Relaxed structures: Pnma CaSnO3(010) on F-43m ZnS(110)

2 cells of CaSnO3(010) on 3 of ZnS(110), with [001] along [001]; the film is strained by +0.2% and −2.5% in the plane and +1.0% along its normal. The learned potential PET-MAD placed the film on the substrate, for up to three pairs of terminations. DFT then relaxed up to 6 Å on each side of the interface, with the rest of the substrate held and the rest of the film rigid, and the same atoms of each slab alone.

The interface (20 Ca, 60 O, 30 S, 20 Sn and 30 Zn atoms), relaxed in r2SCAN+rVV10:
160
Lattice="0 5.3705 0 -11.3925 0 0 0 0 51.2" pbc="T T F"
S -7.597 4.121 6.872
S -3.799 4.121 6.872
S -0.002 4.121 6.872
Zn -9.497 3.067 7.438
Zn -5.699 3.067 7.438
Zn -1.902 3.067 7.438
Zn -11.391 5.366 8.813
Zn -7.593 5.366 8.813
Zn -3.796 5.366 8.813
S -9.493 1.343 8.914
S -5.695 1.343 8.914
S -1.898 1.343 8.914
Zn -9.493 2.696 10.82
Zn -5.695 2.696 10.82
Zn -1.898 2.696 10.82
S -11.391 4.047 10.771
S -7.594 4.047 10.771
S -3.796 4.047 10.771
Zn -7.595 0 12.691
Zn -3.797 0 12.691
Zn 0 0 12.691
S -9.494 1.343 12.691
S -5.696 1.343 12.691
S -1.899 1.343 12.691
Zn -9.494 2.685 14.59
Zn -5.696 2.685 14.59
Zn -1.899 2.685 14.59
S -7.595 4.028 14.59
S -3.797 4.028 14.59
S 0 4.028 14.59
Zn -7.595 0 16.489
Zn -3.797 0 16.489
Zn 0 0 16.489
S -9.494 1.343 16.489
S -5.696 1.343 16.489
S -1.899 1.343 16.489
Zn -9.494 2.685 18.387
Zn -5.696 2.685 18.387
Zn -1.899 2.685 18.387
S -7.595 4.028 18.387
S -3.797 4.028 18.387
S 0 4.028 18.387
Zn -0.038 0.056 20.225
S -9.479 1.298 20.218
Zn -7.538 0.018 20.26
S -5.67 1.368 20.331
S -1.938 1.354 20.3
Zn -3.816 5.316 20.362
Zn -9.505 2.7 22.017
S -11.362 4.048 22.065
S -7.613 4.006 22.118
Zn -1.86 2.733 22.192
Zn -5.728 2.649 22.326
S -3.806 3.978 22.316
Zn -11.166 5.329 23.926
Zn -7.92 5.341 23.921
S -1.746 1.294 24.013
S -9.543 1.635 24.022
S -5.794 1.128 24.1
Zn -3.709 0.04 24.206
O -11.239 4.411 25.697
O -8.34 4.688 25.755
O -2.922 4.766 25.936
O -5.689 4.074 26.164
Sn -9.607 3.143 26.3
Sn -1.163 0.51 26.428
Sn -6.675 0.431 26.503
Sn -3.976 3.179 26.63
O -10.959 1.694 26.916
O -8.039 1.95 26.912
O -5.121 1.559 27.136
O -2.38 2.052 27.065
O -9.838 3.728 28.323
Ca -9.375 0.605 28.362
Ca -6.55 3.054 28.391
O -1.314 5.26 28.385
Ca -0.765 3.047 28.469
O -4.201 3.781 28.538
O -7.081 5.268 28.451
Ca -3.619 0.59 28.561
O -10.801 1.53 29.964
O -7.956 2.127 29.983
O -2.255 2.119 30.018
O -5.107 1.511 30.057
Sn -6.831 0.472 30.425
Sn -1.111 0.477 30.42
Sn -9.649 3.175 30.389
Sn -3.989 3.169 30.461
O -11.377 4.195 30.811
O -5.687 4.218 30.901
O -8.546 4.814 30.86
O -2.817 4.811 30.861
Ca -9.998 0.39 32.407
Ca -4.302 0.39 32.407
O -6.612 1.029 32.408
O -0.916 1.029 32.408
O -9.454 2.62 32.408
O -3.758 2.62 32.408
Ca -7.147 3.254 32.409
Ca -1.451 3.254 32.409
O -11.386 4.206 33.966
O -5.69 4.206 33.966
O -8.537 4.815 33.968
O -2.841 4.815 33.968
Sn -6.822 0.483 34.4
Sn -1.126 0.483 34.4
Sn -9.671 3.169 34.399
Sn -3.975 3.169 34.399
O -10.804 1.522 34.831
O -5.108 1.522 34.831
O -7.956 2.131 34.834
O -2.259 2.131 34.834
Ca -9.344 0.576 36.391
Ca -3.648 0.576 36.391
Ca -6.497 3.083 36.391
Ca -0.801 3.083 36.391
O -9.889 3.715 36.391
O -4.192 3.715 36.391
O -7.034 5.308 36.391
O -1.338 5.308 36.391
O -10.805 1.522 37.95
O -5.109 1.522 37.95
O -7.956 2.129 37.948
O -2.26 2.129 37.948
Sn -6.823 0.483 38.383
Sn -1.126 0.483 38.383
Sn -9.67 3.167 38.383
Sn -3.974 3.167 38.383
O -11.385 4.206 38.817
O -5.689 4.206 38.817
O -8.537 4.815 38.816
O -2.841 4.815 38.816
Ca -10.007 0.397 40.358
Ca -4.311 0.397 40.358
O -6.605 1.03 40.368
O -0.909 1.03 40.368
O -9.454 2.622 40.368
O -3.757 2.622 40.368
Ca -7.16 3.255 40.36
Ca -1.463 3.255 40.36
O -5.726 4.165 41.937
O -0.03 4.165 41.937
O -8.574 4.856 41.937
O -2.878 4.856 41.937
Sn -6.811 0.498 42.357
Sn -1.115 0.498 42.357
Sn -9.66 3.153 42.358
Sn -3.964 3.153 42.358
O -10.755 1.471 42.752
O -5.059 1.471 42.752
O -7.906 2.18 42.753
O -2.21 2.18 42.753
Ca -9.29 0.394 44.163
Ca -3.594 0.394 44.163
Ca -6.443 3.256 44.168
Ca -0.747 3.256 44.168
O -7.036 0.043 44.334
O -1.339 0.043 44.334
O -9.885 3.61 44.335
O -4.189 3.61 44.335

The strained slab of Pnma CaSnO3(010) alone (20 Ca, 60 O and 20 Sn atoms), relaxed in r2SCAN+rVV10:
100
Lattice="0 5.3705 0 -11.3925 0 0 0 0 32" pbc="T T F"
O -5.713 4.137 6.861
O -0.018 4.136 6.861
O -8.56 4.875 6.861
O -2.866 4.877 6.86
Sn -6.792 0.382 7.306
Sn -1.096 0.381 7.306
Sn -9.641 3.261 7.306
Sn -3.944 3.262 7.306
O -10.88 1.601 7.649
O -5.183 1.602 7.649
O -8.032 2.041 7.649
O -2.336 2.04 7.648
Ca -9.35 0.607 9.188
Ca -3.654 0.607 9.189
Ca -6.502 3.037 9.187
Ca -0.806 3.036 9.187
O -9.883 3.732 9.269
O -4.187 3.732 9.269
O -7.034 5.282 9.269
O -1.338 5.282 9.269
O -10.815 1.527 10.775
O -5.119 1.527 10.775
O -7.967 2.118 10.772
O -2.271 2.118 10.773
Sn -6.825 0.478 11.244
Sn -1.129 0.478 11.244
Sn -9.672 3.167 11.244
Sn -3.976 3.167 11.244
O -11.373 4.214 11.692
O -5.677 4.214 11.692
O -8.526 4.803 11.69
O -2.83 4.803 11.69
Ca -9.996 0.389 13.222
Ca -4.3 0.389 13.222
O -6.61 1.028 13.223
O -0.914 1.028 13.223
O -9.452 2.62 13.223
O -3.756 2.62 13.223
Ca -7.145 3.254 13.224
Ca -1.449 3.254 13.224
O -11.384 4.205 14.781
O -5.688 4.205 14.781
O -8.535 4.814 14.783
O -2.839 4.814 14.783
Sn -6.82 0.483 15.215
Sn -1.124 0.483 15.215
Sn -9.669 3.168 15.215
Sn -3.973 3.168 15.215
O -10.802 1.521 15.647
O -5.106 1.521 15.647
O -7.954 2.13 15.649
O -2.257 2.13 15.649
Ca -9.342 0.575 17.206
Ca -3.646 0.575 17.206
Ca -6.495 3.082 17.207
Ca -0.799 3.082 17.207
O -9.886 3.715 17.207
O -4.19 3.715 17.207
O -7.032 5.307 17.207
O -1.336 5.307 17.207
O -10.803 1.521 18.765
O -5.107 1.521 18.765
O -7.954 2.128 18.764
O -2.258 2.128 18.764
Sn -6.821 0.483 19.198
Sn -1.124 0.483 19.198
Sn -9.668 3.167 19.199
Sn -3.971 3.167 19.199
O -11.383 4.205 19.633
O -5.686 4.205 19.633
O -8.535 4.814 19.631
O -2.838 4.814 19.631
Ca -10.005 0.396 21.173
Ca -4.309 0.396 21.173
O -6.603 1.029 21.183
O -0.907 1.029 21.183
O -9.451 2.621 21.183
O -3.755 2.621 21.183
Ca -7.158 3.255 21.176
Ca -1.461 3.255 21.176
O -5.724 4.164 22.752
O -0.028 4.164 22.752
O -8.572 4.855 22.752
O -2.876 4.855 22.752
Sn -6.809 0.497 23.173
Sn -1.113 0.497 23.173
Sn -9.658 3.152 23.174
Sn -3.962 3.152 23.174
O -10.753 1.471 23.568
O -5.057 1.471 23.568
O -7.904 2.18 23.568
O -2.208 2.18 23.568
Ca -9.288 0.393 24.978
Ca -3.592 0.393 24.978
Ca -6.441 3.256 24.983
Ca -0.744 3.256 24.983
O -7.034 0.042 25.15
O -1.337 0.042 25.15
O -9.883 3.609 25.151
O -4.186 3.609 25.151

The interface (20 Ca, 60 O, 30 S, 20 Sn and 30 Zn atoms), relaxed in r2SCAN+rVV10:
160
Lattice="0 5.3705 0 -11.3925 0 0 0 0 51.2" pbc="T T F"
S -7.597 4.121 6.765
S -3.799 4.121 6.765
S -0.002 4.121 6.765
Zn -9.497 3.067 7.33
Zn -5.699 3.067 7.33
Zn -1.902 3.067 7.33
Zn -11.391 5.366 8.705
Zn -7.593 5.366 8.705
Zn -3.796 5.366 8.705
S -9.493 1.343 8.806
S -5.695 1.343 8.806
S -1.898 1.343 8.806
Zn -9.493 2.696 10.713
Zn -5.695 2.696 10.713
Zn -1.898 2.696 10.713
S -11.391 4.047 10.664
S -7.594 4.047 10.664
S -3.796 4.047 10.664
Zn -7.595 0 12.583
Zn -3.797 0 12.583
Zn 0 0 12.583
S -9.494 1.343 12.583
S -5.696 1.343 12.583
S -1.899 1.343 12.583
Zn -9.494 2.685 14.482
Zn -5.696 2.685 14.482
Zn -1.899 2.685 14.482
S -7.595 4.028 14.482
S -3.797 4.028 14.482
S 0 4.028 14.482
Zn -7.595 0 16.381
Zn -3.797 0 16.381
Zn 0 0 16.381
S -9.494 1.343 16.381
S -5.696 1.343 16.381
S -1.899 1.343 16.381
Zn -9.494 2.685 18.28
Zn -5.696 2.685 18.28
Zn -1.899 2.685 18.28
S -7.595 4.028 18.28
S -3.797 4.028 18.28
S 0 4.028 18.28
Zn -7.596 0.064 20.07
S -9.529 1.325 20.144
S -5.658 1.323 20.147
S -1.899 1.375 20.217
Zn -3.745 5.333 20.243
Zn -0.049 5.334 20.237
S -7.587 3.984 21.887
Zn -9.559 2.721 21.989
Zn -5.616 2.736 21.974
Zn -1.91 2.632 22.226
S -0.018 4.031 22.198
S -3.782 4.055 22.225
Zn -7.552 0.399 23.177
S -9.387 1.438 23.885
S -5.763 1.529 23.924
S -1.914 1.15 23.977
Zn -11.189 0.046 24.12
Zn -3.987 0.067 24.194
O -10.782 5.009 26.043
O -4.69 5.044 26.059
Ca -7.101 0.223 26.245
Ca -4.26 2.811 26.195
Ca -9.983 2.907 26.219
O -7.783 3.504 26.183
O -2.121 3.407 26.258
Ca -1.599 0.144 26.466
O -8.673 1.216 27.611
O -5.815 1.821 27.624
O -0.102 1.867 27.687
O -2.997 1.259 27.806
Sn -10.387 0.21 28.085
Sn -4.669 0.19 28.133
Sn -7.536 2.899 28.068
Sn -1.83 2.904 28.153
O -9.294 3.918 28.538
O -6.399 4.562 28.515
O -3.566 3.938 28.65
O -0.711 4.58 28.604
Ca -7.873 0.121 30.094
Ca -2.196 0.131 30.14
O -10.144 0.765 30.094
O -4.508 0.775 30.122
O -1.602 2.34 30.12
O -7.334 2.363 30.07
Ca -10.712 2.986 30.111
Ca -5.038 2.987 30.127
O -9.256 3.939 31.653
O -3.56 3.939 31.653
O -6.407 4.549 31.655
O -0.711 4.549 31.655
Sn -10.388 0.217 32.087
Sn -4.692 0.217 32.087
Sn -7.541 2.902 32.086
Sn -1.845 2.902 32.086
O -8.674 1.256 32.518
O -2.978 1.256 32.518
O -5.825 1.865 32.521
O -0.129 1.865 32.521
Ca -7.214 0.309 34.078
Ca -1.518 0.309 34.078
Ca -10.063 2.817 34.078
Ca -4.367 2.817 34.078
O -7.758 3.449 34.078
O -2.062 3.449 34.078
O -10.6 5.041 34.078
O -4.904 5.041 34.078
O -8.675 1.256 35.637
O -2.978 1.256 35.637
O -5.826 1.863 35.635
O -0.13 1.863 35.635
Sn -10.389 0.217 36.07
Sn -4.692 0.217 36.07
Sn -7.54 2.901 36.07
Sn -1.843 2.901 36.07
O -9.254 3.94 36.504
O -3.558 3.94 36.504
O -6.406 4.549 36.503
O -0.71 4.549 36.503
Ca -7.868 0.124 38.061
Ca -2.172 0.124 38.061
O -10.178 0.763 38.062
O -4.482 0.763 38.062
O -7.324 2.354 38.062
O -1.627 2.354 38.062
Ca -10.713 2.988 38.063
Ca -5.017 2.988 38.063
O -9.256 3.939 39.62
O -3.56 3.939 39.62
O -6.407 4.549 39.622
O -0.711 4.549 39.622
Sn -10.392 0.215 40.049
Sn -4.696 0.215 40.049
Sn -7.543 2.902 40.049
Sn -1.847 2.902 40.049
O -8.68 1.257 40.507
O -2.984 1.257 40.507
O -5.831 1.861 40.508
O -0.135 1.861 40.508
O -7.755 3.462 42.026
O -2.059 3.462 42.026
O -10.601 5.027 42.026
O -4.905 5.027 42.026
Ca -7.22 0.335 42.097
Ca -1.524 0.335 42.097
Ca -10.069 2.783 42.099
Ca -4.372 2.783 42.099
O -8.741 1.33 43.64
O -3.044 1.33 43.64
O -5.896 1.783 43.638
O -0.2 1.783 43.638
Sn -10.357 0.122 43.994
Sn -4.66 0.122 43.994
Sn -7.509 2.994 43.995
Sn -1.813 2.994 43.995
O -9.286 3.863 44.436
O -3.59 3.863 44.436
O -6.436 4.62 44.44
O -0.74 4.62 44.44

The strained slab of Pnma CaSnO3(010) alone (20 Ca, 60 O and 20 Sn atoms), relaxed in r2SCAN+rVV10:
100
Lattice="0 5.3705 0 -11.3925 0 0 0 0 32" pbc="T T F"
O -7.76 3.355 6.854
O -2.064 3.355 6.854
O -10.608 5.137 6.854
O -4.912 5.137 6.854
Ca -7.154 0.129 7.027
Ca -1.458 0.129 7.027
Ca -10.002 2.993 7.027
Ca -4.306 2.993 7.027
O -8.624 1.209 8.429
O -2.928 1.209 8.429
O -5.776 1.913 8.428
O -0.08 1.913 8.428
Sn -10.374 0.232 8.823
Sn -4.678 0.232 8.823
Sn -7.526 2.89 8.823
Sn -1.83 2.89 8.823
O -9.286 3.903 9.25
O -3.59 3.903 9.25
O -6.438 4.589 9.25
O -0.742 4.589 9.25
Ca -7.878 0.13 10.824
Ca -2.181 0.13 10.824
O -10.168 0.764 10.816
O -4.472 0.764 10.816
O -7.319 2.357 10.816
O -1.623 2.357 10.816
Ca -10.726 2.992 10.823
Ca -5.03 2.992 10.823
O -9.254 3.941 12.365
O -3.558 3.941 12.365
O -6.405 4.55 12.367
O -0.709 4.55 12.367
Sn -10.386 0.218 12.799
Sn -4.69 0.218 12.799
Sn -7.539 2.904 12.799
Sn -1.843 2.904 12.799
O -8.672 1.257 13.231
O -2.976 1.257 13.231
O -5.824 1.866 13.233
O -0.127 1.866 13.233
Ca -7.212 0.311 14.79
Ca -1.516 0.311 14.79
Ca -10.062 2.818 14.791
Ca -4.365 2.818 14.791
O -7.756 3.45 14.791
O -2.06 3.45 14.791
O -10.598 5.043 14.79
O -4.902 5.043 14.79
O -8.673 1.257 16.349
O -2.977 1.257 16.349
O -5.824 1.864 16.348
O -0.128 1.864 16.348
Sn -10.387 0.218 16.782
Sn -4.69 0.218 16.782
Sn -7.538 2.902 16.783
Sn -1.841 2.902 16.783
O -9.253 3.941 17.216
O -3.556 3.941 17.216
O -6.405 4.55 17.215
O -0.708 4.55 17.215
Ca -7.866 0.125 18.773
Ca -2.17 0.125 18.773
O -10.176 0.765 18.774
O -4.48 0.765 18.774
O -7.322 2.356 18.774
O -1.625 2.356 18.774
Ca -10.711 2.99 18.775
Ca -5.015 2.99 18.775
O -9.254 3.941 20.333
O -3.558 3.941 20.333
O -6.405 4.55 20.334
O -0.709 4.55 20.334
Sn -10.39 0.217 20.762
Sn -4.694 0.217 20.762
Sn -7.542 2.904 20.762
Sn -1.845 2.904 20.762
O -8.678 1.259 21.219
O -2.982 1.259 21.219
O -5.829 1.863 21.22
O -0.133 1.863 21.22
O -7.753 3.464 22.738
O -2.057 3.464 22.738
O -10.599 5.028 22.738
O -4.903 5.028 22.738
Ca -7.218 0.337 22.81
Ca -1.522 0.337 22.81
Ca -10.067 2.784 22.812
Ca -4.371 2.784 22.812
O -8.739 1.331 24.352
O -3.043 1.331 24.352
O -5.894 1.784 24.351
O -0.198 1.784 24.351
Sn -10.355 0.123 24.707
Sn -4.659 0.123 24.707
Sn -7.507 2.995 24.707
Sn -1.811 2.995 24.707
O -9.284 3.864 25.148
O -3.588 3.864 25.148
O -6.434 4.622 25.152
O -0.738 4.622 25.152
